Relaxed surfaces of LaTbNi2Si4 (Amm2)

Miller indices refer to the conventional cell with roughly a = 4.0 Å, b = 4.1 Å, c = 16.5 Å. A slab's termination, or an adsorbate's site, needn't be the most stable one. Unless it was free, the lattice is the bulk crystal's, which may come from another functional.

A (011) slab with N added as an adsorbate (La4NNi8Si16Tb4), relaxed in RPBE with the first 16 atoms held:
33
Lattice="8.158 0 0 0 8.5778 0 0 0 22.8494" pbc="T T F"
La 0 6.686 6.644
La 4.079 6.686 6.644
Si 2.04 4.447 7.171
Si 6.119 4.447 7.171
Ni 0 3.409 7.527
Ni 4.079 3.409 7.527
Si 0 1.138 7.792
Si 4.079 1.138 7.792
Si 2.04 8.444 8.303
Si 6.119 8.444 8.303
Ni 2.04 6.154 8.892
Ni 6.119 6.154 8.892
Si 0 5.008 9.178
Si 4.079 5.008 9.178
Tb 2.04 2.746 9.744
Tb 6.119 2.746 9.744
La 4.079 7.919 10.624
La 0 7.885 10.705
Si 2.074 5.526 11.173
Si 6.084 5.526 11.173
Ni 4.079 4.345 11.42
Ni 0 4.43 11.402
Si 0 2.177 11.984
Si 4.079 2.174 12.1
Si 2.048 0.918 12.627
Si 6.11 0.918 12.627
Ni 2.052 7.133 12.896
Ni 6.106 7.133 12.896
Si 4.079 5.999 13.129
Si 0 6.222 13.492
Tb 1.89 3.945 13.666
Tb 6.268 3.945 13.666
N 0 4.793 14.49

A (011) slab with N added as an adsorbate (La4NNi8Si16Tb4), relaxed in RPBE with the first 16 atoms held:
33
Lattice="8.158 0 0 0 8.5778 0 0 0 22.8494" pbc="T T F"
Tb 2.04 3.885 6.818
Tb 6.119 3.885 6.818
Si 0 6.043 7.082
Si 4.079 6.043 7.082
Ni 2.04 7.124 7.438
Ni 6.119 7.124 7.438
Si 2.04 0.908 7.729
Si 6.119 0.908 7.729
Si 0 2.164 8.316
Si 4.079 2.164 8.316
Ni 0 4.41 8.878
Ni 4.079 4.41 8.878
Si 2.04 5.521 9.156
Si 6.119 5.521 9.156
La 0 7.875 9.744
La 4.079 7.875 9.744
Tb 2.04 2.71 10.645
Tb 6.119 2.663 10.569
Si 4.125 5.016 11.16
Si 8.112 5.016 11.16
Ni 2.04 6.107 11.416
Ni 6.119 6.23 11.419
Si 2.04 8.411 12.05
Si 6.119 8.461 12.086
Si 0.004 1.146 12.543
Si 4.075 1.146 12.543
Ni 0.009 3.415 12.802
Ni 4.07 3.415 12.802
Si 6.119 4.473 13.022
Si 2.04 4.297 13.417
La 0.081 6.626 13.853
La 3.998 6.626 13.853
N 2.04 5.65 14.539
